Relaxed structures: amorphous SiO2/HfO2 with an oxide layer of 75% La and 25% Be

Each slab has the added oxide between SiO2 below and HfO2 above. Learned potentials melted, quenched and relaxed it. DFT then relaxed only its middle, for up to 12 steps.

A slab (Be2Hf24La6O107Si24), relaxed in r2SCAN:
163
Lattice="10.5 0 0 0 10.5 0 0 0 29" pbc="T T F"
O 4.413 2.258 5.32
O 3.94 5.146 5.37
O 2.058 3.404 5.509
O 4.41 7.723 5.625
O 5.436 10.142 5.712
O 2.868 0.084 5.781
O 1.858 6.798 5.78
O 9.622 7.086 5.828
Si 3.628 3.621 5.854
O 0.536 1.276 6.018
O 7.02 7.79 5.986
Si 4.308 0.776 6.069
Si 3.434 6.524 6.106
O 0.703 9.109 6.199
O 10.113 3.799 6.35
Si 5.616 8.594 6.275
Si 0.883 2.815 6.438
O 7.891 5.193 6.459
Si 0.564 7.515 6.456
Si 1.424 10.497 6.517
Si 8.194 6.815 6.58
Si 8.693 3.921 7.123
O 8.135 2.381 7.171
O 3.928 3.719 7.443
O 4.317 1.161 7.661
O 3.536 6.479 7.716
O 5.439 8.671 7.892
O 1.507 2.741 7.954
O 1.609 0.13 8.139
O 0.491 7.145 8.053
O 6.822 0.281 8.189
O 8.406 7.182 8.16
Si 4.563 2.6 8.398
Si 7.302 1.797 8.455
O 6.127 2.892 8.495
O 8.848 4.271 8.684
Si 1.221 1.483 8.942
Si 6.03 9.64 9.043
Si 9.74 7.282 9.099
O 10.114 1.656 9.178
Si 3.423 6.134 9.292
O 4.793 5.254 9.627
O 3.901 2.624 9.851
O 2.142 5.448 9.944
O 7.85 1.843 10.026
O 10.093 8.579 9.986
O 4.937 10.327 10.023
O 3.669 7.547 10.121
O 7.046 8.864 10.061
Si 8.627 4.833 10.157
O 9.593 6.125 10.241
O 1.802 1.34 10.423
Si 9.37 2.134 10.525
O 7.17 5.102 10.727
O 9.42 3.713 11.041
Si 5.574 5.13 11.025
Be 0.943 0.731 11.489
Si 3.848 2.768 11.452
Si 10.282 8.783 11.594
Si 7.383 9.072 11.635
Si 4.89 10.371 11.641
Si 3.908 7.47 11.724
O 10.065 1.452 11.8
O 5.199 3.728 11.816
O 5.14 6.395 11.943
O 8.884 9.621 11.92
La 1.108 5.191 12.015
O 0.959 9.801 12.047
O 4.314 1.305 12.133
O 4.184 9.024 12.21
O 6.436 10.288 12.207
O 2.643 3.399 12.27
O 10.436 7.484 12.505
O 7.299 7.729 12.457
O 2.683 6.922 12.592
La 9.202 0.701 13.955
La 1.509 8.221 14.223
Hf 7.447 7.351 14.38
La 5.361 2.614 14.507
O 0.621 5.099 14.467
O 7.573 2.155 14.715
O 8.452 5.781 14.701
O 3.166 1.552 14.866
O 5.631 7.139 15.03
O 0.3 10.039 15.125
O 10.163 2.389 15.239
O 8.23 8.961 15.233
Be 9.81 5.399 15.288
O 3.601 9.34 15.316
La 1.651 3.463 15.709
Si 3.754 0.393 15.815
O 4.092 4.106 15.773
O 2.598 6.893 15.939
O 5.324 0.755 16.093
O 0.041 7.408 16.127
Hf 4.282 7.688 16.314
Hf 8.553 2.716 16.404
Hf 9.726 9.261 16.629
O 9.537 4.563 16.755
O 8.937 0.784 17.035
O 6.518 3.32 16.966
O 3.124 0.465 17.293
Hf 4.949 4.324 17.478
O 5.308 6.301 17.618
Hf 1.35 7.108 17.622
O 1.909 5.052 17.782
O 1.051 9.147 17.825
O 3.41 7.926 18.276
O 1.429 2.25 18.462
O 8.892 9.258 18.518
La 5.299 1.017 18.629
O 8.684 2.805 18.601
O 9.923 6.757 18.623
O 4.048 3.017 18.666
Hf 1.9 0.284 18.834
Hf 9.214 4.754 18.779
Hf 8.933 0.842 19.136
O 6.508 8.126 19.247
Hf 2.171 3.874 19.339
Hf 4.834 7.094 19.402
O 7.614 5.643 19.612
Hf 8.389 7.697 19.619
O 3.607 0.053 19.825
O 7.187 0.365 19.817
O 3.784 5.362 19.807
O 0.159 0.199 19.871
O 0.311 4.614 19.901
O 5.454 1.489 21.448
O 8.955 1.489 21.449
O 1.953 1.491 21.451
O 1.953 6.742 21.458
O 5.453 6.74 21.453
O 8.958 6.739 21.456
O 5.454 4.215 21.649
O 8.957 4.214 21.648
O 1.956 9.464 21.648
O 5.456 9.463 21.645
O 8.959 9.462 21.648
O 1.956 4.216 21.651
Hf 0.207 0.079 21.935
Hf 3.706 0.079 21.933
Hf 7.208 0.077 21.933
Hf 0.206 5.33 21.942
Hf 3.705 5.33 21.941
Hf 7.207 5.328 21.939
Hf 1.955 2.742 23.037
Hf 5.455 2.74 23.034
Hf 8.956 2.74 23.035
Hf 1.956 7.995 23.041
Hf 5.456 7.993 23.037
Hf 8.958 7.992 23.039
O 0.203 1.446 23.407
O 3.708 1.448 23.404
O 7.205 1.448 23.402
O 0.204 6.697 23.417
O 3.711 6.699 23.413
O 7.203 6.7 23.408
O 0.206 3.887 23.465
O 3.704 3.888 23.464
O 7.205 3.888 23.462
O 0.208 9.139 23.464
O 3.705 9.141 23.461
O 7.207 9.14 23.46

A slab (Be2Hf24La6O107Si24), relaxed in r2SCAN:
163
Lattice="10.5 0 0 0 10.5 0 0 0 29" pbc="T T F"
O 0.461 9.756 5.149
O 0.655 1.933 5.254
O 9.621 7.134 5.344
O 3.019 0.403 5.582
O 9.746 4.379 5.648
Si 1.363 0.512 5.758
Si 9.87 8.713 5.843
O 8.379 9.39 5.832
Si 10.28 2.947 6.239
Si 9.252 5.818 6.292
O 5.738 10.232 6.262
Si 4.124 10.233 6.639
O 7.651 5.815 6.697
O 3.642 8.702 6.7
O 8.962 2.128 6.777
O 4.944 6.432 6.776
Si 7.14 9.61 6.89
O 2.16 6.698 7.239
O 0.056 8.493 7.295
O 1.25 0.537 7.375
Si 3.674 7.267 7.411
Si 6.43 6.566 7.49
O 0.745 3.134 7.555
O 10.139 5.967 7.648
O 6.796 8.162 7.553
Si 0.728 7.141 7.891
O 7.773 0.113 8.003
O 4.055 0.388 8.133
Si 8.644 1.46 8.229
Si 0.999 1.764 8.412
O 10.032 1.262 8.969
O 6.143 5.999 9.012
O 3.961 7.389 9.006
O 7.805 2.495 9.175
O 0.732 7.493 9.469
Si 4.785 0.478 9.607
O 1.798 1.795 9.805
Si 4.746 6.225 9.848
O 4.669 2.066 9.867
O 3.996 4.765 9.872
O 9.023 9.133 9.934
O 6.32 10.462 9.915
Si 7.538 9.521 10.538
Si 7.702 3.212 10.639
Si 4.709 3.491 10.595
Si 10.223 8.169 10.569
O 6.836 8.096 10.703
O 3.913 10.11 10.67
O 6.24 3.891 10.775
O 8.677 4.519 10.765
O 9.464 6.933 11.33
Si 1.151 1.76 11.357
O 4.856 6.715 11.404
O 10.278 1.03 11.643
O 0.629 8.812 11.709
O 1.158 3.287 11.849
Be 8.83 1.04 11.917
O 7.923 2.238 11.872
Si 8.633 5.684 11.864
Si 6.213 7.394 12.011
O 7.931 10.172 12.012
O 4.059 3.318 12.078
Si 3.524 10.399 12.205
O 2.24 0.877 12.253
O 7.177 6.152 12.41
O 4.741 0.812 12.917
O 6.17 8.521 13.17
O 3.388 9.16 13.205
Si 4.395 2.346 13.31
O 9.327 5.177 13.271
Be 7.178 9.746 13.317
La 1.274 4.177 13.809
La 1.307 8.338 13.75
O 3.085 2.443 14.314
O 5.519 2.959 14.306
O 7.262 10.363 14.714
Si 9.31 5.92 14.758
O 0.136 2.518 14.872
O 0.384 6.232 14.908
O 8.417 7.247 15.054
O 3.392 5.28 15.171
O 0.596 10.008 15.173
La 5.091 9.475 15.298
Hf 1.509 1.296 15.541
O 5.312 7.093 15.69
O 8.534 4.887 15.771
O 2.847 7.864 15.766
La 7.56 2.561 15.863
Hf 4.27 3.526 15.864
O 3.137 0.088 15.959
Si 3.801 6.58 16.071
La 9.091 9.389 16.375
Hf 7.057 6.277 16.485
O 2.389 2.899 16.617
O 5.876 4.607 16.569
O 5.369 2.143 16.886
O 8.16 0.814 17.244
O 7.301 8.198 17.325
Hf 2.258 9.251 17.293
O 0.55 8.229 17.54
O 3.709 6.191 17.639
O 1.117 0.651 17.677
O 4.222 8.941 17.859
O 7.598 5.989 18.396
Hf 2.542 2.119 18.484
O 7.545 2.986 18.5
Hf 5.482 2.858 18.814
O 4.1 1.043 18.884
O 3.603 3.804 18.857
La 0.574 6.262 18.924
Hf 7.855 0.809 19.207
O 9.888 4.401 19.17
O 9.126 9.586 19.166
Hf 7.563 7.985 19.341
O 2.264 9.5 19.437
Hf 4.252 5.764 19.51
O 6.449 9.745 19.468
Hf 4.418 9.637 19.643
Hf 8.064 4.534 19.733
O 5.882 4.562 19.835
Hf 0.486 10.448 19.808
O 5.671 7.245 19.984
O 9.523 1.446 20.08
O 1.764 1.58 20.13
O 6.162 1.628 20.144
O 2.535 6.597 20.094
O 9.191 6.957 20.1
O 0.637 3.195 21.693
O 4.134 3.196 21.69
O 7.636 3.197 21.69
O 0.64 8.447 21.686
O 4.137 8.446 21.688
O 7.64 8.447 21.687
O 0.636 0.668 21.886
O 4.136 0.669 21.883
O 7.639 0.671 21.884
O 0.634 5.919 21.887
O 4.137 5.919 21.886
O 7.635 5.919 21.885
Hf 2.386 1.783 22.174
Hf 5.887 1.784 22.172
Hf 9.388 1.784 22.176
Hf 2.386 7.033 22.17
Hf 5.886 7.035 22.172
Hf 9.384 7.033 22.173
Hf 0.635 4.447 23.276
Hf 4.136 4.447 23.275
Hf 7.634 4.447 23.275
Hf 0.636 9.694 23.274
Hf 4.136 9.697 23.272
Hf 7.637 9.698 23.272
O 2.386 3.151 23.647
O 5.886 3.151 23.645
O 9.387 3.152 23.647
O 2.386 8.401 23.642
O 5.889 8.403 23.643
O 9.387 8.402 23.644
O 2.387 0.342 23.7
O 5.886 0.343 23.697
O 9.386 0.344 23.702
O 2.386 5.593 23.698
O 5.886 5.593 23.699
O 9.383 5.593 23.701

A slab (Be2Hf24La6O107Si24), relaxed in r2SCAN:
163
Lattice="10.5 0 0 0 10.5 0 0 0 29" pbc="T T F"
O 3.448 8.718 5.221
O 0.634 7.739 5.376
O 6.03 9.548 5.351
O 8.596 8.468 5.709
O 4.009 0.845 5.817
Si 2.166 7.961 5.947
Si 4.506 9.771 5.932
O 7.993 0.663 5.982
O 9.42 3.087 6.101
Si 7.485 9.611 6.124
O 9.349 5.873 6.192
O 2.666 6.396 6.173
O 3.148 3.468 6.285
Si 9.773 7.464 6.265
O 10.472 0.589 6.367
Si 9.185 1.55 6.66
Si 3.411 1.947 6.88
Si 9.834 4.478 6.906
Si 2.521 4.906 6.881
O 0.948 4.583 7.055
O 1.863 9.152 7.061
Si 1.078 0.036 7.423
O 2.069 1.305 7.538
O 4.611 9.432 7.53
O 7.209 9.273 7.687
O 10.144 7.732 7.842
O 4.399 2.02 8.177
O 3.348 5.159 8.238
O 8.902 1.745 8.261
O 9.188 4.302 8.395
Si 5.838 8.989 8.485
O 6.702 3.286 8.805
O 0.243 10.16 8.762
O 5.655 7.423 8.873
Si 8.329 3.048 9.022
Si 0.092 8.612 9.198
Si 5.292 2.677 9.332
Si 3.181 4.817 9.809
O 5.968 9.838 9.833
O 1.579 8.408 9.973
O 3.441 0.068 10.218
O 4.269 3.656 10.156
O 9.374 8.464 10.222
O 1.686 4.6 10.363
Si 5.072 7.07 10.376
O 8.605 2.68 10.541
O 5.586 1.695 10.578
O 3.854 6.011 10.618
Si 5.003 0.178 10.825
Si 2.752 9.21 10.82
O 4.145 8.292 10.912
O 6.245 6.512 11.32
Si 9.048 8.92 11.763
O 9.149 0.024 11.943
O 9.94 4.297 11.896
Si 1.026 4.575 11.895
Si 8.639 3.322 12.02
O 7.517 8.543 12.125
O 7.181 3.862 12.359
O 2.514 9.418 12.399
O 5.048 10.498 12.392
O 1.962 3.435 12.605
O 1.165 5.972 12.66
Si 6.881 7.168 12.711
O 10.112 8.204 12.703
O 0.809 1.148 12.787
La 5.097 3.283 12.872
Si 9.777 0.823 13.199
O 8.979 2.272 13.239
Be 3.731 10.317 13.251
La 2.982 7.221 13.372
Si 1.867 2.093 13.54
O 8.043 6.38 13.491
O 3.35 1.414 13.615
O 5.54 7.347 13.623
O 3.741 4.95 14.12
Hf 9.953 6.793 14.103
O 9.711 0.124 14.626
O 3.881 9.471 14.659
O 6.008 4.147 14.938
O 10.084 4.981 14.974
O 1.398 7.337 15.043
O 1.502 2.368 15.075
O 7.009 9.186 15.255
Hf 5.331 8.364 15.416
Si 4.646 4.842 15.5
La 8.296 3.698 15.716
O 9.441 7.992 15.671
O 7.69 1.419 15.941
O 4.659 6.387 16.134
Hf 8.49 10.077 16.127
La 3.088 0.87 16.319
La 1.453 4.401 16.3
O 3.906 3.796 16.499
Hf 0.649 8.157 16.714
Be 6.522 1.716 16.888
O 5.25 0.928 17.145
O 10.075 3.35 17.299
O 2.019 9.551 17.289
O 4.99 8.71 17.375
O 6.681 3.049 17.648
O 9.991 9.74 17.57
O 0.934 6.472 17.664
O 6.757 6.313 17.873
O 2.029 2.556 18.037
O 7.549 10.128 18.148
Hf 4.912 6.924 18.368
O 3.529 5.426 18.73
Hf 5.641 10.095 18.837
La 4.232 3.074 18.909
Hf 0.282 2.776 19.037
O 3.74 0.39 19.111
O 8.985 1.63 19.343
O 3.275 7.94 19.282
Hf 7.526 3.01 19.448
O 8.785 4.566 19.424
Hf 1.895 6.38 19.433
Hf 2.196 9.723 19.36
Hf 9.218 9.953 19.38
Hf 7.829 6.33 19.494
O 8.787 8.019 19.52
O 0.739 0.729 19.793
O 5.94 8.082 19.799
O 6.093 1.347 19.867
O 6.066 4.541 19.926
O 0.967 4.558 19.861
O 0.83 8.209 19.89
O 7.371 2.849 21.52
O 2.121 2.859 21.519
O 2.123 6.348 21.514
O 7.372 6.351 21.517
O 7.373 9.845 21.519
O 2.123 9.851 21.518
O 4.846 2.849 21.712
O 10.094 2.854 21.71
O 4.847 6.349 21.71
O 10.097 6.351 21.707
O 4.847 9.848 21.71
O 10.099 9.854 21.712
Hf 0.711 1.104 22.003
Hf 5.962 1.098 22.003
Hf 0.714 4.603 22
Hf 5.962 4.6 22.002
Hf 0.714 8.1 21.998
Hf 5.965 8.098 22.003
Hf 3.377 2.85 23.101
Hf 8.627 2.851 23.103
Hf 3.378 6.348 23.098
Hf 8.63 6.349 23.1
Hf 3.378 9.847 23.1
Hf 8.629 9.849 23.101
O 2.085 1.106 23.472
O 4.525 1.097 23.525
O 7.334 1.099 23.473
O 9.775 1.102 23.528
O 2.086 4.606 23.476
O 4.527 4.599 23.526
O 7.337 4.603 23.473
O 9.778 4.601 23.526
O 2.087 8.1 23.47
O 4.527 8.098 23.526
O 7.337 8.1 23.476
O 9.779 8.099 23.522

A slab (Be2Hf24La6O107Si24), relaxed in r2SCAN:
163
Lattice="10.5 0 0 0 10.5 0 0 0 29" pbc="T T F"
O 6.463 9.793 5.309
O 0.962 0.732 5.362
O 8.982 10.395 5.37
O 8.366 7.775 5.547
O 3.79 0.089 5.59
O 9.45 2.54 5.61
O 7.145 3.904 5.689
O 9.337 5.275 5.92
Si 7.912 9.303 5.888
Si 9.97 1.032 5.97
O 4.889 5.607 5.993
O 4.597 8.189 6.037
Si 5.062 9.721 6.147
Si 2.286 0.317 6.226
O 4.737 3.018 6.233
Si 8.681 3.822 6.257
Si 5.747 4.28 6.424
Si 9.066 6.73 6.601
Si 4.341 6.861 6.898
O 0.046 7.358 6.931
O 1.889 9.407 6.938
O 2.49 1.681 7.1
O 2.732 6.909 7.243
Si 3.699 2.698 7.422
Si 1.471 7.931 7.495
O 7.829 9.237 7.521
O 9.979 0.842 7.586
O 5.452 10.163 7.686
O 8.748 3.639 7.877
O 8.011 6.479 7.861
O 3.157 4.156 7.963
O 6.177 4.528 7.975
O 5.326 6.929 8.207
O 4.516 2.015 8.641
O 0.675 4.201 8.601
Si 6.609 5.971 8.582
Si 6.807 9.943 8.576
Si 9.274 0.741 9.029
O 7.637 0.794 8.968
Si 9.757 3.596 9.15
O 1.159 8.233 9.074
Si 2.173 4.32 9.237
O 9.677 9.843 9.724
O 9.801 2.087 9.767
O 2.305 5.749 9.996
O 6.508 9.193 9.98
O 6.984 5.916 10.134
O 9.586 7.062 10.057
Si 10.438 8.46 10.133
Si 3.804 1.93 10.151
O 2.572 3.045 10.189
O 3.131 0.431 10.448
O 9.305 4.473 10.435
O 4.643 6.659 10.525
Si 3.124 6.702 11.044
O 2.852 8.322 11.074
Si 9.572 5.869 11.174
Si 5.955 6.281 11.307
O 4.804 2.199 11.368
Si 6.412 9.299 11.595
Si 3.328 9.771 11.564
O 0.176 8.609 11.728
O 4.917 9.808 12.026
O 0.416 5.9 12.126
O 6.476 7.689 12.086
O 5.828 5.051 12.315
O 8.572 6.282 12.407
O 7.46 10.211 12.393
O 3.21 6.111 12.505
O 2.615 10.158 13.003
Be 7.522 7.092 13.257
Hf 10.222 7.474 13.332
La 5.231 1.812 13.503
Si 5.925 4.912 13.946
O 8.385 8.21 13.972
La 2.099 5.179 14.072
O 1.646 7.823 14.088
O 0.159 9.941 14.125
O 6.833 3.589 14.229
Si 1.715 9.42 14.159
Hf 8.527 10.354 14.227
O 6.552 6.358 14.333
O 4.516 4.517 14.637
O 2.463 2.828 14.749
O 6.803 0.622 14.891
O 9.196 1.672 14.91
O 10.392 6.029 14.888
O 2.262 9.919 15.63
La 0.797 1.5 15.734
O 5.106 2.001 16.026
La 6.681 7.948 16.095
O 8.58 9.502 16.12
O 5.079 9.729 16.14
Be 5.861 0.563 16.226
La 7.618 2.72 16.265
Hf 3.585 3.257 16.37
O 2.631 5.149 16.54
Hf 9.845 5.975 16.741
O 7.985 6.105 16.688
Hf 3.448 9.355 17.194
O 4.365 7.561 17.311
O 2.26 2.268 17.47
O 9.822 4.112 17.452
O 6.758 0.712 17.65
O 10.43 0.53 17.717
O 10.361 7.707 17.737
O 4.83 4.282 17.848
Hf 9.282 9.433 17.962
Hf 3.617 5.932 18.083
O 3.941 0.351 18.418
O 7.551 8.417 18.451
O 7.484 3.215 18.707
O 2.072 9.017 18.731
O 2.101 6.139 19.214
Hf 5.66 0.576 19.263
La 1.511 0.976 19.351
Hf 9.186 4.128 19.368
Hf 5.942 4.166 19.5
O 7.45 5.596 19.639
Hf 0.874 7.604 19.569
O 10.04 5.937 19.944
O 4.989 6.062 19.858
Hf 6.776 7.435 19.93
O 10.068 9.28 19.939
O 5.069 2.384 19.994
O 10.127 2.508 19.979
O 5.515 9.223 20.018
O 3.206 0.626 21.59
O 8.459 0.632 21.576
O 3.207 4.116 21.597
O 8.459 4.128 21.576
O 3.209 7.614 21.59
O 8.461 7.626 21.573
O 0.484 0.628 21.785
O 5.73 0.628 21.774
O 0.485 4.126 21.789
O 5.732 4.126 21.779
O 0.487 7.629 21.78
O 5.733 7.624 21.77
Hf 4.612 2.376 22.076
Hf 9.868 2.378 22.068
Hf 4.614 5.874 22.075
Hf 9.87 5.878 22.064
Hf 4.616 9.374 22.067
Hf 9.871 9.378 22.065
Hf 1.952 0.624 23.177
Hf 7.2 0.629 23.159
Hf 1.95 4.123 23.181
Hf 7.203 4.128 23.161
Hf 1.951 7.623 23.174
Hf 7.203 7.627 23.156
O 8.49 2.382 23.533
O 3.242 5.873 23.549
O 8.491 5.882 23.528
O 3.243 9.369 23.538
O 8.49 9.379 23.526
O 0.799 2.375 23.605
O 3.243 2.368 23.554
O 6.051 2.378 23.595
O 0.799 5.878 23.601
O 6.052 5.881 23.595
O 0.8 9.376 23.602
O 6.052 9.378 23.588

A slab (Be2Hf24La6O107Si24), relaxed in r2SCAN:
163
Lattice="10.5 0 0 0 10.5 0 0 0 29" pbc="T T F"
O 3.967 4.629 5.169
O 3.258 1.998 5.404
O 1.226 3.705 5.46
O 4.621 7.228 5.502
Si 2.859 3.557 5.763
O 6.643 5.344 5.832
Si 5.016 5.669 5.915
O 9.648 1.973 6.232
O 9.304 4.615 6.212
O 6.356 9.007 6.166
O 3.869 9.921 6.22
O 8.404 7.239 6.269
Si 10.417 3.417 6.442
Si 4.815 8.59 6.436
O 8.76 9.915 6.393
Si 8.084 5.656 6.596
Si 3.644 0.997 6.651
Si 7.81 8.662 6.798
Si 8.967 0.831 7.181
O 5.014 1.647 7.239
O 2.965 3.715 7.375
O 4.716 5.544 7.493
O 7.546 1.38 7.739
O 2.458 1.23 7.793
O 0.539 3.223 7.961
O 4.599 8.04 7.965
O 2.336 6.853 8.149
O 8.011 5.58 8.225
Si 2.073 2.758 8.327
Si 6.07 1.26 8.386
Si 3.93 6.607 8.391
O 7.625 8.585 8.431
O 9.85 0.458 8.475
O 5.637 10.237 8.755
O 10.43 6.488 8.949
O 0.984 8.976 9.04
Si 1.24 7.411 9.174
Si 9.03 5.831 9.452
Si 6.428 9.057 9.573
O 5.843 2.16 9.71
Si 0.113 10.176 9.713
O 2.362 3.055 9.859
O 4.091 6.005 9.886
O 9.295 4.423 10.218
O 5.265 8.325 10.361
O 1.246 0.461 10.51
O 8.459 6.905 10.511
O 2.088 7.486 10.615
O 9.699 9.29 10.773
O 7.128 9.887 10.837
La 3.268 9.912 10.953
Si 5.802 2.895 11.154
O 6.874 4.102 11.184
Si 3.217 6.431 11.174
Si 2.72 3.558 11.345
O 4.322 3.405 11.481
Si 8.471 3.955 11.539
Si 9.258 7.907 11.518
O 2.389 5.123 11.643
O 8.695 2.37 11.912
O 10.476 7.219 12.312
O 6.177 1.871 12.374
O 3.95 7.149 12.387
Si 7.063 9.435 12.395
O 1.88 2.792 12.455
O 8.112 8.232 12.631
O 3.187 0.57 12.799
O 8.87 4.819 12.81
Si 7.685 1.724 13.022
O 5.634 9.084 13.09
O 7.847 0.119 13.23
Si 2.475 1.784 13.62
Si 4.7 7.843 13.692
Hf 10.234 5.862 13.838
O 1.163 1.377 14.53
O 7.796 2.318 14.488
O 5.506 6.741 14.524
O 3.473 2.7 14.566
O 3.453 8.362 14.552
O 9.384 7.213 14.836
La 10.12 9.567 14.755
O 1.28 5.551 15.046
Be 7.929 3.685 15.186
O 9.25 4.536 15.504
La 3.668 5.124 15.506
O 6.605 4.289 15.652
O 3.28 0.446 15.829
La 5.324 1.504 15.83
La 7.442 6.538 16
O 8.864 9.407 16.365
Hf 1.81 1.677 16.486
Hf 3.195 9.028 16.457
O 1.201 9.479 16.507
O 5.301 9.686 16.627
O 1.928 3.68 16.783
Hf 0.266 4.816 16.796
Be 6.308 3.947 17.231
O 4.615 3.989 17.221
O 3.454 7.01 17.165
O 0.026 1.706 17.397
O 6.588 2.354 17.566
O 10.447 6.613 17.647
O 6.862 7.625 17.932
O 3.282 1.755 18.042
O 7.172 5.001 18.08
La 9.902 9.193 18.311
Hf 5.857 9.317 18.48
O 3.427 9.236 18.569
O 10.334 4.212 18.736
O 7.579 10.333 18.834
Hf 3.622 3.821 18.979
O 2.182 5.349 19.155
Hf 3.367 7.054 19.206
O 1.057 0.263 19.343
Hf 0.036 2.158 19.324
Hf 6.793 1.623 19.409
O 4.779 5.511 19.404
Hf 6.75 6.328 19.433
O 5.162 0.326 19.625
Hf 3.069 0.548 19.586
Hf 0.175 6.077 19.577
O 8.791 7.213 19.846
O 1.48 7.697 19.909
O 5.248 7.902 19.931
O 8.622 2.416 19.954
O 1.895 2.696 19.977
O 5.108 2.842 19.98
O 3.401 1.329 21.593
O 6.898 1.331 21.591
O 10.397 1.328 21.588
O 3.401 6.579 21.592
O 6.894 6.58 21.593
O 10.399 6.578 21.589
O 3.402 3.856 21.784
O 6.896 3.857 21.786
O 10.401 3.854 21.784
O 3.402 9.105 21.785
O 6.897 9.107 21.783
O 10.399 9.106 21.784
Hf 1.651 2.74 22.072
Hf 5.149 2.739 22.076
Hf 8.648 2.74 22.073
Hf 1.649 7.991 22.07
Hf 5.15 7.989 22.074
Hf 8.648 7.991 22.073
Hf 3.402 0.075 23.176
Hf 6.9 0.076 23.175
Hf 10.4 0.078 23.173
Hf 3.401 5.325 23.175
Hf 6.898 5.325 23.177
Hf 10.401 5.326 23.172
O 1.646 1.371 23.546
O 8.651 1.37 23.548
O 1.647 6.62 23.542
O 5.149 6.619 23.549
O 8.651 6.617 23.543
O 5.153 1.37 23.552
O 1.652 4.178 23.599
O 5.148 4.175 23.607
O 8.649 4.176 23.599
O 1.652 9.43 23.597
O 5.15 9.427 23.602
O 8.648 9.428 23.599

A slab (Be2Hf24La6O107Si24), relaxed in r2SCAN:
163
Lattice="10.5 0 0 0 10.5 0 0 0 30" pbc="T T F"
O 2.502 4.258 5.495
O 5.231 5.897 5.717
O 10.445 3.09 5.913
Si 3.899 4.96 6.144
O 7.493 2.953 6.338
O 7.966 6.501 6.373
Si 1.437 3.488 6.508
O 4.702 3.563 6.472
Si 9.06 3.06 6.853
Si 6.396 6.218 6.861
O 0.376 6.528 6.886
O 3.147 6.063 7.117
O 2.119 2.193 7.172
Si 6.14 3.351 7.221
Si 9.309 6.097 7.256
O 9.16 4.525 7.498
O 5.918 7.503 7.716
O 6.425 4.864 7.798
Si 1.668 5.991 7.807
O 9.197 1.808 7.887
O 1.319 4.409 7.867
O 5.834 2.175 8.29
O 3.481 0.656 8.536
O 5.696 10.062 8.455
Si 2.323 1.757 8.724
O 9.209 6.753 8.704
Si 6.169 8.598 8.876
Si 5.029 0.92 8.955
O 7.749 8.847 9.067
O 0.892 1.212 9.246
O 1.892 6.64 9.287
Si 9.854 1.72 9.369
O 2.705 2.892 9.816
Si 8.839 7.864 9.813
O 9.585 3.174 10.032
O 5.322 8.195 10.184
O 10.094 8.748 10.309
O 9.378 0.614 10.422
O 5.273 1.283 10.516
Si 1.921 6.411 10.877
O 8.443 7.103 11.219
Si 2.339 3.414 11.307
O 2.601 4.995 11.27
O 2.882 7.596 11.294
Si 10.241 10.014 11.307
Si 4.407 8.088 11.505
Si 9.757 3.36 11.635
O 0.494 6.491 11.599
O 1.316 9.961 11.717
O 0.843 3.116 11.895
La 5.982 2.621 12.146
O 9.132 4.754 12.085
Si 9.498 6.329 12.211
O 4.021 9.53 12.181
O 3.389 2.676 12.294
O 8.769 2.298 12.358
O 5.112 6.95 12.358
O 9.432 10.195 12.718
Si 2.513 9.708 12.821
Si 8.755 1.01 13.414
O 7.149 0.856 13.597
O 5.474 4.601 13.634
O 2.47 0.577 13.677
Si 3.294 1.944 13.797
Si 5.346 6.223 13.793
O 9.477 6.705 13.765
O 2.296 8.508 13.882
O 4.872 1.652 14.027
O 6.574 6.941 14.475
Be 6.144 1.177 14.736
O 9.444 1.522 14.749
O 3.937 6.501 14.703
O 2.737 2.948 14.848
O 1.283 6.418 15.016
Si 2.609 7.379 15.041
Si 10.243 6.937 15.207
O 10.232 8.533 15.469
O 6.525 1.731 16.108
La 4.719 4.07 16.237
O 9.509 6.267 16.493
La 7.201 7.673 16.488
O 2.638 8.159 16.496
Hf 8.498 1.934 16.561
La 1.196 2.894 16.624
Hf 0.863 9.628 16.743
O 2.057 0.613 16.833
O 9.356 3.614 16.808
O 2.662 4.586 16.79
O 5.457 9.069 16.796
O 6.12 5.692 17.027
O 9.727 0.358 17.057
Be 4.183 8.484 17.501
La 5.824 0.435 18.337
Hf 9.351 5.307 18.41
O 8.002 1.685 18.525
O 3.883 1.855 18.525
O 4.442 7.204 18.537
O 0.579 4.207 18.641
La 2.409 5.753 18.727
O 0.771 9.478 18.722
O 7.833 9.549 18.715
O 3.792 9.569 18.681
O 7.611 4.294 18.803
O 4.462 4.405 18.779
O 0.648 1.61 18.894
O 7.869 6.846 18.93
Hf 2.429 0.581 19.131
Hf 6.027 5.681 19.113
Hf 9.442 0.35 19.194
O 0.102 6.792 19.262
O 5.936 1.933 20.261
Hf 4.213 3.047 20.283
Hf 7.675 2.983 20.34
Hf 4.211 8.331 20.317
Hf 7.518 8.367 20.314
Hf 0.665 3.083 20.377
Hf 0.823 8.244 20.402
O 2.529 7.236 20.538
O 2.475 1.898 20.645
O 5.896 7.12 20.596
O 9.365 1.75 20.667
O 2.388 4.38 20.737
O 9.442 4.384 20.703
O 9.453 9.368 20.742
O 5.913 9.633 20.669
O 5.984 4.41 20.832
O 2.376 9.738 20.792
O 0.678 3.243 22.443
O 4.176 3.243 22.444
O 7.678 3.246 22.442
O 0.679 8.494 22.445
O 4.177 8.494 22.446
O 7.681 8.495 22.445
O 0.682 0.519 22.639
O 4.181 0.519 22.639
O 7.682 0.521 22.637
O 0.684 5.771 22.64
O 4.182 5.77 22.639
O 7.683 5.772 22.637
Hf 2.432 4.655 22.929
Hf 5.932 4.657 22.927
Hf 9.432 4.657 22.927
Hf 2.431 9.906 22.931
Hf 5.931 9.907 22.928
Hf 9.431 9.907 22.929
Hf 0.682 1.992 24.027
Hf 4.183 1.992 24.028
Hf 7.683 1.993 24.026
Hf 0.684 7.242 24.03
Hf 4.184 7.24 24.03
Hf 7.684 7.242 24.029
O 2.428 3.285 24.402
O 5.929 3.287 24.398
O 9.429 3.287 24.399
O 2.429 8.535 24.405
O 5.93 8.536 24.401
O 9.432 8.536 24.403
O 2.433 0.844 24.453
O 5.934 0.845 24.452
O 9.432 0.845 24.453
O 2.435 6.093 24.454
O 5.935 6.095 24.453
O 9.433 6.095 24.453
